Relaxed structures from a DFT study of N on O's site next to a vacancy of O in Al2O3 (R-3c)

They can include metastable forms and reference structures, such as a clean host or a free molecule. Learned potentials proposed many of the starting structures, and made any amorphous part.

A periodic cell (Al76NO112, charge +1), relaxed in HSE06:
189
Lattice="4.7529 10.9763 -4.3267 7.1293 -9.6043 -4.3267 -11.8822 -1.372 -4.3267" pbc="T T T"
O -0.723 -1.488 -11.892
O 1.653 0.117 -11.9
O -0.912 1.377 -11.895
Al 0.009 0.002 -11.058
Al -0.01 -2.742 -10.566
Al -2.373 1.369 -10.562
Al 2.379 1.398 -10.589
O -1.719 -5.36 -9.785
O 3.112 -2.779 -9.8
O -3.85 -4.104 -9.733
O 0.941 -4.149 -9.667
O -1.655 -2.852 -9.734
O -4.027 -1.26 -9.729
O 0.729 -1.261 -9.734
O 5.483 -1.253 -9.74
O -1.45 0.002 -9.73
O 3.305 0.03 -9.743
O -4.022 1.262 -9.731
O 0.732 1.261 -9.737
O 5.491 1.26 -9.733
O -1.65 2.856 -9.734
O 3.113 2.868 -9.733
O -3.833 4.115 -9.739
O 0.919 4.11 -9.738
O -1.649 5.376 -9.744
Al -0.148 -5.517 -8.981
Al -4.756 -5.483 -8.894
Al -2.378 -1.365 -8.89
Al 7.126 -1.384 -8.885
Al 2.373 -1.291 -8.906
Al -4.756 2.742 -8.899
Al 0.004 2.748 -8.9
Al 4.75 2.736 -8.891
Al -2.376 6.863 -8.916
Al 2.498 -3.917 -8.571
Al -4.741 -8.226 -8.414
Al -2.39 -4.093 -8.407
Al -4.757 0.001 -8.406
Al -0.012 0.01 -8.412
Al 4.766 0.005 -8.414
Al 9.51 -0.01 -8.402
Al -2.37 4.113 -8.421
Al 2.357 4.117 -8.416
Al -4.752 8.245 -8.421
O -0.913 -9.602 -7.58
O -3.087 -8.332 -7.584
O -5.477 -6.748 -7.578
N -0.554 -6.654 -7.555
O -3.293 -5.477 -7.575
O -5.485 -4.229 -7.573
O -0.701 -4.184 -7.596
O 3.989 -4.22 -7.584
O -3.106 -2.624 -7.564
O 1.668 -2.643 -7.59
O 6.389 -2.637 -7.573
O -5.677 -1.37 -7.567
O -0.919 -1.364 -7.569
O 3.829 -1.368 -7.584
O 8.579 -1.377 -7.57
O -3.105 -0.109 -7.57
O 1.645 -0.111 -7.574
O 6.405 -0.114 -7.568
O -5.479 1.488 -7.576
O -0.733 1.488 -7.571
O 4.026 1.482 -7.572
O 8.793 1.474 -7.552
O 1.452 2.742 -7.57
O 6.207 2.734 -7.554
O -3.3 2.757 -7.558
O -5.48 4.009 -7.581
O -0.732 4.004 -7.571
O 4.029 4.007 -7.581
O 8.782 4.007 -7.57
O -7.85 5.594 -7.553
O -3.103 5.597 -7.579
O 1.64 5.601 -7.552
O -5.679 6.858 -7.567
O -0.922 6.857 -7.577
O -3.098 8.126 -7.59
Al -2.313 -6.847 -6.78
Al -4.753 5.484 -6.804
Al -7.12 -6.857 -6.731
Al -4.759 -2.745 -6.73
Al 0.005 -2.743 -6.748
Al 4.753 -2.733 -6.721
Al 9.483 -2.746 -6.742
Al -7.129 1.379 -6.722
Al -2.379 1.37 -6.732
Al 2.376 1.377 -6.729
Al 7.136 1.363 -6.717
Al -0.004 5.481 -6.73
Al 4.743 5.488 -6.726
Al -2.386 9.612 -6.741
Al 2.489 -7.064 -6.569
Al 4.761 -5.488 -6.251
Al -9.532 2.728 -6.275
Al -4.747 2.742 -6.259
Al -0.004 2.739 -6.253
Al -2.35 6.88 -6.283
Al 7.126 6.857 -6.254
Al 2.385 -9.684 -6.243
Al -4.738 -5.497 -6.249
Al -7.128 -1.359 -6.246
Al -2.373 -1.376 -6.247
Al 2.385 -1.369 -6.248
Al 7.123 -1.368 -6.243
Al 4.75 2.74 -6.244
Al 2.366 6.854 -6.239
Al -0.127 -5.522 -6.146
O 3.082 -5.622 -5.469
O 0.759 -4.066 -5.483
O 0.981 -6.857 -5.389
O 5.661 -6.869 -5.411
O -1.707 -5.58 -5.351
O 7.841 -5.6 -5.418
O -8.781 -4.009 -5.418
O -4.033 -4 -5.404
O 5.47 -4.007 -5.417
O -1.444 -2.753 -5.403
O 3.295 -2.751 -5.418
O -6.209 -2.737 -5.411
O -8.778 -1.481 -5.415
O -4.021 -1.485 -5.404
O 0.734 -1.507 -5.417
O 5.472 -1.483 -5.41
O -6.393 0.128 -5.399
O -1.645 0.107 -5.407
O 3.104 0.112 -5.41
O -8.58 1.388 -5.423
O -3.826 1.373 -5.407
O 0.919 1.366 -5.412
O 5.674 1.37 -5.404
O -1.656 2.63 -5.402
O 3.099 2.633 -5.41
O -6.368 2.666 -5.432
O -4.05 4.25 -5.361
O 0.711 4.222 -5.407
O 5.478 4.229 -5.411
O -1.476 5.491 -5.41
O 3.294 5.488 -5.408
O 0.715 6.743 -5.405
O 5.479 6.747 -5.407
O 3.108 8.332 -5.403
O 0.934 9.576 -5.398
O 3.129 -8.204 -5.347
Al 2.377 -4.126 -4.578
Al -9.486 0.014 -4.576
Al -4.744 -0.004 -4.571
Al 0.005 -0.006 -4.569
Al 4.751 0.002 -4.562
Al -2.372 4.106 -4.569
Al 2.365 4.115 -4.576
Al 4.754 8.23 -4.566
Al 4.787 -8.254 -4.538
Al -2.401 -4.095 -4.539
Al -4.757 -2.745 -4.091
Al -0.008 -2.74 -4.086
Al 4.751 -2.743 -4.083
Al -7.1 1.407 -4.051
Al -2.373 1.353 -4.093
Al 2.377 1.371 -4.086
Al -0.012 5.486 -4.092
Al 4.743 5.483 -4.091
Al 2.37 -6.87 -4.009
O 3.827 -4.13 -3.265
O 1.645 -2.867 -3.265
O 1.454 -0.004 -3.25
O 1.635 2.853 -3.253
O 1.63 5.372 -3.261
O 1.647 -5.375 -3.244
O -0.915 -4.115 -3.248
O -3.106 -2.856 -3.238
O -5.479 -1.266 -3.242
O -0.72 -1.263 -3.245
O 4.023 -1.263 -3.248
O -3.284 -0.016 -3.236
O -5.426 1.248 -3.228
O -0.733 1.257 -3.244
O 4.025 1.263 -3.243
O -3.142 2.845 -3.237
O -0.95 4.112 -3.247
O 3.825 4.118 -3.249
Al -2.357 -1.382 -2.396
Al 2.377 -1.376 -2.412
Al -0.01 2.735 -2.403
Al 0.009 -0.001 -1.92
O 0.926 -1.378 -1.083
O -1.636 -0.126 -1.072
O 0.731 1.487 -1.083

A periodic cell (Al76NO112, net moment 1 μB), relaxed in HSE06:
189
Lattice="4.7529 10.9763 -4.3267 7.1293 -9.6043 -4.3267 -11.8822 -1.372 -4.3267" pbc="T T T"
O -0.728 -1.485 -11.898
O 1.65 0.11 -11.896
O -0.925 1.372 -11.895
Al 0 0.003 -11.057
Al 0.005 -2.742 -10.575
Al -2.377 1.37 -10.579
Al 2.375 1.371 -10.577
O -1.64 -5.41 -9.77
O -3.829 -4.116 -9.726
O 0.92 -4.119 -9.738
O -1.644 -2.867 -9.737
O 3.099 -2.853 -9.735
O -4.021 -1.263 -9.734
O 0.728 -1.26 -9.735
O 5.479 -1.258 -9.733
O -1.456 -0.004 -9.736
O 3.297 -0.001 -9.734
O -4.025 1.258 -9.733
O 0.725 1.261 -9.736
O 5.483 1.261 -9.736
O -1.656 2.854 -9.735
O 3.103 2.856 -9.737
O -3.84 4.116 -9.735
O 0.919 4.116 -9.733
O -1.656 5.377 -9.732
Al -4.77 -5.473 -8.873
Al -0.003 -5.493 -8.902
Al -2.373 -1.376 -8.893
Al 2.376 -1.37 -8.889
Al 7.129 -1.368 -8.891
Al -4.749 2.737 -8.892
Al -0.005 2.744 -8.897
Al 4.752 2.742 -8.897
Al -2.38 6.859 -8.89
Al -4.765 -8.229 -8.422
Al -2.381 -4.118 -8.414
Al 2.375 -4.116 -8.411
Al -4.75 -0.01 -8.416
Al 0.002 0 -8.412
Al 4.751 0 -8.411
Al 9.503 0.004 -8.413
Al -2.382 4.116 -8.415
Al 2.373 4.113 -8.414
Al -4.751 8.236 -8.414
O -0.92 -9.608 -7.565
O -3.104 -8.342 -7.574
O -5.49 -6.746 -7.555
O -0.727 -6.746 -7.567
O -3.296 -5.483 -7.565
O 1.453 -5.492 -7.578
O -5.485 -4.227 -7.566
O -0.73 -4.232 -7.581
O 4.019 -4.226 -7.57
O -3.099 -2.634 -7.57
O 1.647 -2.634 -7.572
O 6.4 -2.627 -7.567
O -5.662 -1.382 -7.569
O -0.92 -1.375 -7.573
O 3.831 -1.372 -7.57
O 8.586 -1.364 -7.567
O -3.104 -0.114 -7.571
O 1.651 -0.111 -7.572
O 6.402 -0.11 -7.572
O -5.486 1.479 -7.568
O -0.736 1.482 -7.578
O 4.028 1.483 -7.579
O 8.777 1.485 -7.572
O -3.305 2.742 -7.572
O 1.452 2.745 -7.575
O 6.21 2.747 -7.569
O -5.485 4.007 -7.577
O -0.739 4.003 -7.583
O 4.029 4.007 -7.582
O 8.774 4.004 -7.571
O -7.846 5.596 -7.576
O -3.11 5.6 -7.572
O 1.65 5.598 -7.566
O -5.673 6.862 -7.575
O -0.925 6.861 -7.572
O -3.104 8.121 -7.571
Al 4.752 5.481 -6.753
Al -7.134 -6.863 -6.729
Al -2.381 -6.86 -6.729
Al 2.381 -6.857 -6.73
Al -4.745 -2.748 -6.726
Al 0.001 -2.747 -6.732
Al 4.749 -2.745 -6.728
Al 9.512 -2.742 -6.736
Al -7.094 1.308 -6.668
Al -2.379 1.367 -6.729
Al 2.38 1.376 -6.718
Al 7.131 1.37 -6.731
Al -4.752 5.493 -6.726
Al -0.014 5.488 -6.737
Al -2.375 9.603 -6.726
Al -0.002 -5.491 -6.252
Al -4.746 2.746 -6.251
Al -0.012 2.735 -6.26
Al 4.76 2.74 -6.257
Al 7.133 6.864 -6.258
Al 2.379 -9.605 -6.246
Al -4.759 -5.492 -6.242
Al 4.765 -5.495 -6.248
Al -7.123 -1.395 -6.25
Al -2.372 -1.373 -6.247
Al 2.376 -1.364 -6.245
Al 7.131 -1.374 -6.247
Al -9.6 2.715 -6.205
Al -2.382 6.864 -6.247
Al 2.371 6.855 -6.241
O 3.104 -8.121 -5.408
O 0.922 -6.862 -5.411
O 5.671 -6.865 -5.41
O -1.65 -5.6 -5.407
O 3.105 -5.6 -5.41
O 7.817 -5.579 -5.358
O -8.78 -4.003 -5.409
O -4.026 -4.008 -5.404
O 0.725 -4.009 -5.41
O 5.472 -4 -5.403
O -6.205 -2.75 -5.404
O -1.455 -2.749 -5.408
O 3.293 -2.74 -5.406
O -8.774 -1.481 -5.409
O -4.02 -1.488 -5.404
O 0.726 -1.486 -5.41
O 5.481 -1.483 -5.406
O -6.391 0.092 -5.393
O -1.647 0.111 -5.409
O 3.108 0.117 -5.403
O -8.547 1.388 -5.384
O -3.834 1.37 -5.409
O 0.92 1.371 -5.429
O 5.682 1.369 -5.41
O -6.401 2.63 -5.426
O -1.655 2.633 -5.411
O 3.133 2.647 -5.439
O -4.027 4.229 -5.41
O 0.683 4.248 -5.449
O 5.477 4.229 -5.395
O -1.468 5.499 -5.408
O 3.297 5.457 -5.379
O 0.722 6.755 -5.41
O 5.476 6.758 -5.42
O 3.104 8.338 -5.405
O 0.923 9.605 -5.407
Al 4.756 -8.23 -4.572
Al -2.378 -4.119 -4.563
Al 2.376 -4.117 -4.573
Al -9.508 0.001 -4.57
Al -4.741 -0.005 -4.559
Al 0.013 0.008 -4.569
Al 4.755 0.001 -4.569
Al -2.376 4.121 -4.564
Al 2.277 4.078 -4.608
Al 4.753 8.253 -4.569
Al 2.379 -6.862 -4.09
Al -4.752 -2.746 -4.082
Al -0.002 -2.741 -4.087
Al 4.747 -2.743 -4.086
Al -7.13 1.37 -4.056
Al -2.37 1.373 -4.085
Al -0.002 5.5 -4.082
Al 4.788 5.54 -4.138
Al 2.387 1.405 -4.047
O 1.671 5.423 -3.259
O 1.648 -5.38 -3.246
O -0.924 -4.121 -3.237
O 3.828 -4.117 -3.244
O -3.103 -2.858 -3.242
O 1.647 -2.86 -3.246
O -5.477 -1.262 -3.24
O -0.729 -1.264 -3.244
O 4.026 -1.263 -3.241
O -3.296 0 -3.244
O 1.456 -0.013 -3.249
O -5.478 1.262 -3.244
O -0.726 1.256 -3.249
O 4.066 1.251 -3.24
O -3.104 2.856 -3.248
N 1.749 2.917 -3.236
O -0.929 4.131 -3.245
Al 0.053 2.75 -2.452
Al -2.373 -1.373 -2.403
Al 2.372 -1.371 -2.407
Al 0.003 0.011 -1.927
O 0.922 -1.367 -1.082
O -1.648 -0.115 -1.081
O 0.725 1.482 -1.066

A periodic cell (Al76NO112, charge -1), relaxed in HSE06:
189
Lattice="4.7529 10.9763 -4.3267 7.1293 -9.6043 -4.3267 -11.8822 -1.372 -4.3267" pbc="T T T"
O -0.726 -1.49 -11.894
O 1.649 0.109 -11.894
O -0.925 1.373 -11.894
Al 0 -0.001 -11.059
Al 0.001 -2.747 -10.578
Al -2.374 1.373 -10.579
Al 2.376 1.372 -10.583
O -1.657 -5.388 -9.742
O -3.837 -4.107 -9.722
O 0.92 -4.117 -9.733
O -1.648 -2.857 -9.731
O 3.1 -2.854 -9.736
O -4.022 -1.26 -9.735
O 0.727 -1.262 -9.734
O 5.479 -1.259 -9.736
O -1.455 -0.002 -9.734
O 3.297 -0.001 -9.738
O -4.02 1.261 -9.736
O 0.727 1.259 -9.736
O 5.482 1.26 -9.739
O -1.649 2.856 -9.735
O 3.104 2.855 -9.737
O -3.829 4.116 -9.735
O 0.921 4.116 -9.733
O -1.651 5.381 -9.732
Al -4.763 -5.479 -8.881
Al -0.009 -5.492 -8.898
Al -2.376 -1.373 -8.891
Al 2.375 -1.371 -8.892
Al 7.129 -1.371 -8.891
Al -4.754 2.746 -8.892
Al 0 2.745 -8.892
Al 4.753 2.743 -8.897
Al -2.379 6.868 -8.896
Al -4.759 -8.227 -8.427
Al -2.381 -4.119 -8.412
Al 2.373 -4.117 -8.413
Al -4.755 0.002 -8.411
Al 0.002 0.001 -8.413
Al 4.752 -0.002 -8.417
Al 9.511 -0.003 -8.412
Al -2.378 4.118 -8.414
Al 2.38 4.114 -8.41
Al -4.76 8.235 -8.417
O -0.921 -9.604 -7.571
O -3.107 -8.343 -7.568
O -5.489 -6.746 -7.558
O -0.724 -6.747 -7.568
O -3.299 -5.481 -7.559
O 1.455 -5.485 -7.568
O -5.486 -4.225 -7.567
O -0.73 -4.227 -7.573
O 4.015 -4.224 -7.569
O -3.103 -2.632 -7.567
O 1.646 -2.633 -7.571
O 6.398 -2.629 -7.57
O -5.663 -1.375 -7.574
O -0.92 -1.373 -7.571
O 3.832 -1.374 -7.573
O 8.584 -1.363 -7.565
O -3.102 -0.113 -7.571
O 1.652 -0.114 -7.576
O 6.401 -0.111 -7.573
O -5.469 1.487 -7.573
O -0.732 1.483 -7.577
O 4.029 1.478 -7.584
O 8.78 1.482 -7.572
O -3.29 2.744 -7.571
O 1.454 2.743 -7.576
O 6.213 2.739 -7.578
O -5.469 4.001 -7.571
O -0.734 4.005 -7.579
O 4.034 4.007 -7.581
O 8.776 4.004 -7.571
O -7.852 5.59 -7.563
O -3.107 5.603 -7.573
O 1.646 5.6 -7.575
O -5.672 6.857 -7.57
O -0.925 6.863 -7.574
O -3.107 8.123 -7.574
Al -7.191 1.478 -6.808
Al -7.133 -6.859 -6.728
Al -2.376 -6.861 -6.732
Al 2.377 -6.86 -6.731
Al -4.756 -2.742 -6.727
Al 0 -2.746 -6.727
Al 4.75 -2.745 -6.728
Al 9.509 -2.742 -6.727
Al -2.374 1.371 -6.728
Al 2.381 1.373 -6.716
Al 7.133 1.371 -6.729
Al -4.755 5.484 -6.732
Al -0.008 5.488 -6.732
Al 4.756 5.484 -6.698
Al -2.378 9.608 -6.734
Al 2.378 -9.604 -6.253
Al -0.001 -5.492 -6.252
Al -7.122 -1.336 -6.251
Al -9.566 2.718 -6.257
Al -4.752 2.741 -6.25
Al 4.758 2.74 -6.26
Al -2.382 6.863 -6.251
Al -4.755 -5.49 -6.245
Al 4.762 -5.494 -6.249
Al -2.375 -1.374 -6.247
Al 2.375 -1.368 -6.246
Al 7.128 -1.372 -6.248
Al 0.001 2.741 -6.248
Al 2.375 6.846 -6.238
Al 7.12 6.857 -6.245
O 3.127 2.629 -5.45
O 3.106 -8.123 -5.409
O 0.924 -6.862 -5.41
O 5.669 -6.865 -5.409
O -1.649 -5.6 -5.408
O 3.106 -5.601 -5.408
O 7.829 -5.58 -5.364
O -8.779 -4.004 -5.409
O -4.028 -4.004 -5.405
O 0.725 -4.009 -5.406
O 5.473 -3.999 -5.403
O -6.21 -2.735 -5.409
O -1.457 -2.749 -5.406
O 3.292 -2.743 -5.406
O -8.779 -1.477 -5.412
O -4.022 -1.484 -5.406
O 0.724 -1.49 -5.409
O 5.478 -1.481 -5.408
O -6.391 0.119 -5.401
O -1.648 0.108 -5.41
O 3.104 0.108 -5.408
O -8.564 1.393 -5.383
O -3.826 1.371 -5.408
O 0.914 1.357 -5.435
O 5.682 1.368 -5.415
O -6.387 2.646 -5.401
O -1.648 2.632 -5.406
O -4.023 4.229 -5.407
O 5.492 4.213 -5.417
O 0.702 4.25 -5.441
O -1.467 5.497 -5.41
O 3.284 5.457 -5.397
O 5.48 6.733 -5.412
O 0.72 6.757 -5.413
O 3.102 8.332 -5.401
O 0.921 9.604 -5.408
Al 4.756 -8.233 -4.57
Al -2.378 -4.12 -4.559
Al 2.375 -4.119 -4.563
Al -9.506 0.01 -4.577
Al -4.757 0.003 -4.57
Al 0.007 0.002 -4.564
Al 4.747 0.008 -4.566
Al -2.375 4.121 -4.563
Al 2.327 4.067 -4.563
Al 4.758 8.195 -4.567
Al 2.376 -6.861 -4.087
Al -4.753 -2.742 -4.086
Al -0.002 -2.75 -4.08
Al 4.747 -2.738 -4.085
Al -7.123 1.369 -4.112
Al -2.375 1.369 -4.083
Al 0.005 5.489 -4.083
Al 2.37 1.402 -4.046
Al 4.69 5.371 -4
O 4.056 1.263 -3.253
O 1.649 -5.381 -3.245
O -0.923 -4.124 -3.236
O 3.83 -4.114 -3.243
O -3.106 -2.858 -3.243
O 1.649 -2.86 -3.245
O -5.48 -1.263 -3.241
O -0.733 -1.272 -3.242
O 4.027 -1.257 -3.244
O -3.298 -0.004 -3.244
O 1.449 -0.023 -3.247
O -0.739 1.243 -3.243
O -5.478 1.261 -3.244
O -3.107 2.854 -3.246
N 1.696 2.894 -3.242
O -0.941 4.132 -3.244
O 1.653 5.431 -3.248
Al -2.376 -1.378 -2.401
Al 2.379 -1.372 -2.405
Al 0.043 2.746 -2.449
Al 0.003 -0.001 -1.92
O 0.919 -1.383 -1.076
O -1.649 -0.12 -1.078
O 0.717 1.471 -1.056

A periodic cell (Al76NO112, charge +1), relaxed in DD-r2SCAN (32.2% exact exchange):
189
Lattice="4.7188 10.8976 -4.2966 7.0782 -9.5354 -4.2966 -11.797 -1.3622 -4.2966" pbc="T T T"
O -0.718 -1.476 -11.81
O 1.64 0.116 -11.818
O -0.905 1.368 -11.812
Al 0.008 0.003 -10.98
Al -0.01 -2.721 -10.494
Al -2.356 1.361 -10.49
Al 2.362 1.389 -10.516
O -1.706 -5.321 -9.717
O -3.824 -4.074 -9.665
O -1.643 -2.829 -9.667
O 3.089 -2.759 -9.731
O 0.724 -1.251 -9.666
O -3.998 -1.25 -9.662
O 5.444 -1.243 -9.672
O -1.441 0.003 -9.663
O 3.28 0.03 -9.676
O -3.993 1.255 -9.664
O 0.727 1.254 -9.669
O 5.452 1.254 -9.666
O -1.638 2.836 -9.666
O 3.089 2.848 -9.665
O -3.806 4.086 -9.671
O 0.911 4.081 -9.67
O -1.637 5.34 -9.676
O 0.933 -4.117 -9.599
Al -0.147 -5.476 -8.918
Al -2.359 6.815 -8.853
Al -4.722 -5.443 -8.831
Al -2.362 -1.354 -8.828
Al 7.075 -1.373 -8.822
Al 2.356 -1.281 -8.843
Al -4.722 2.723 -8.836
Al 0.003 2.729 -8.837
Al 4.716 2.718 -8.828
Al 2.479 -3.889 -8.511
Al -4.707 -8.166 -8.356
Al -0.012 0.011 -8.355
Al 4.731 0.007 -8.357
Al -2.354 4.085 -8.364
Al 2.34 4.088 -8.358
Al -4.719 8.186 -8.363
Al -2.373 -4.062 -8.35
Al -4.723 0.002 -8.349
Al 9.441 -0.009 -8.345
O -0.906 -9.532 -7.528
O -3.065 -8.271 -7.53
O -5.439 -6.699 -7.525
N -0.548 -6.606 -7.502
O -3.269 -5.436 -7.522
O -5.446 -4.197 -7.521
O -0.697 -4.151 -7.544
O 3.959 -4.188 -7.531
O -3.085 -2.604 -7.512
O 1.655 -2.623 -7.537
O 6.342 -2.617 -7.52
O -5.635 -1.359 -7.515
O -0.912 -1.352 -7.517
O 3.802 -1.358 -7.531
O 8.518 -1.366 -7.517
O -3.083 -0.106 -7.518
O 1.633 -0.109 -7.522
O 6.358 -0.111 -7.516
O -5.441 1.478 -7.524
O -0.728 1.478 -7.518
O 3.997 1.472 -7.519
O 8.729 1.465 -7.5
O -3.276 2.739 -7.506
O 1.441 2.724 -7.517
O 6.163 2.716 -7.502
O -5.441 3.983 -7.529
O -0.728 3.977 -7.519
O 3.999 3.98 -7.528
O 8.718 3.98 -7.517
O -7.794 5.554 -7.501
O -3.081 5.557 -7.526
O 1.628 5.562 -7.499
O -5.638 6.81 -7.514
O -0.915 6.809 -7.524
O -3.077 8.069 -7.537
Al -4.719 5.446 -6.755
Al -7.069 -6.806 -6.683
Al -2.297 -6.797 -6.73
Al -4.725 -2.723 -6.682
Al 0.005 -2.721 -6.701
Al 4.718 -2.712 -6.673
Al 9.415 -2.725 -6.694
Al -7.078 1.37 -6.676
Al -2.362 1.361 -6.685
Al 2.359 1.368 -6.682
Al 7.084 1.355 -6.67
Al -0.004 5.443 -6.683
Al 4.709 5.45 -6.678
Al -2.369 9.545 -6.693
Al 2.468 -7.011 -6.524
Al 2.368 -9.613 -6.2
Al -4.704 -5.456 -6.207
Al 4.726 -5.447 -6.208
Al -2.356 -1.365 -6.205
Al 2.367 -1.358 -6.205
Al 7.071 -1.357 -6.2
Al -7.077 -1.349 -6.204
Al -9.464 2.71 -6.232
Al -4.713 2.724 -6.217
Al -0.004 2.721 -6.211
Al 4.716 2.721 -6.201
Al -2.334 6.832 -6.24
Al 2.349 6.806 -6.197
Al 7.075 6.809 -6.211
Al -0.127 -5.479 -6.102
O 0.972 -6.806 -5.351
O 5.619 -6.818 -5.373
O 3.059 -5.579 -5.43
O 7.785 -5.558 -5.381
O -8.718 -3.98 -5.38
O -4.004 -3.971 -5.367
O 0.753 -4.034 -5.443
O 5.431 -3.977 -5.379
O -6.166 -2.717 -5.374
O -1.435 -2.732 -5.366
O 3.27 -2.729 -5.38
O -8.715 -1.469 -5.377
O -3.992 -1.472 -5.367
O 0.728 -1.493 -5.38
O 5.433 -1.47 -5.372
O -6.347 0.127 -5.362
O -1.633 0.107 -5.37
O 3.082 0.112 -5.373
O -8.519 1.379 -5.386
O -3.8 1.364 -5.37
O 0.911 1.357 -5.374
O 5.632 1.362 -5.366
O -6.322 2.648 -5.396
O -1.644 2.613 -5.365
O 3.077 2.616 -5.373
O 0.706 4.193 -5.37
O 5.439 4.199 -5.374
O 3.269 5.45 -5.37
O -1.467 5.452 -5.372
O 0.71 6.697 -5.368
O 5.44 6.701 -5.37
O 3.086 8.273 -5.365
O 0.926 9.509 -5.361
O 3.106 -8.143 -5.311
O -1.696 -5.538 -5.315
O -4.022 4.22 -5.324
Al 4.752 -8.193 -4.506
Al -2.384 -4.065 -4.507
Al 2.361 -4.094 -4.545
Al -9.419 0.014 -4.544
Al -4.71 -0.003 -4.538
Al 0.005 -0.005 -4.537
Al 4.717 0.004 -4.529
Al -2.355 4.077 -4.536
Al 2.348 4.087 -4.543
Al 4.719 8.173 -4.533
Al -4.723 -2.724 -4.063
Al -0.008 -2.719 -4.059
Al 4.717 -2.722 -4.056
Al -2.356 1.345 -4.066
Al 2.359 1.363 -4.059
Al -0.012 5.448 -4.064
Al 4.709 5.446 -4.064
Al 2.353 -6.819 -3.983
Al -7.048 1.397 -4.025
O 1.635 -5.336 -3.222
O -0.908 -4.084 -3.226
O 3.8 -4.099 -3.242
O -3.085 -2.834 -3.216
O 1.632 -2.844 -3.242
O -5.44 -1.257 -3.219
O -0.716 -1.253 -3.223
O 3.993 -1.253 -3.226
O -3.259 -0.015 -3.213
O 1.444 -0.003 -3.228
O -5.388 1.239 -3.206
O -0.729 1.25 -3.221
O 3.996 1.256 -3.221
O -3.121 2.825 -3.215
O 1.622 2.833 -3.23
O -0.943 4.084 -3.225
O 3.798 4.09 -3.227
O 1.618 5.336 -3.238
Al -2.341 -1.371 -2.378
Al 2.36 -1.364 -2.394
Al -0.01 2.717 -2.386
Al 0.008 0 -1.908
O 0.918 -1.367 -1.076
O -1.624 -0.123 -1.065
O 0.726 1.477 -1.075
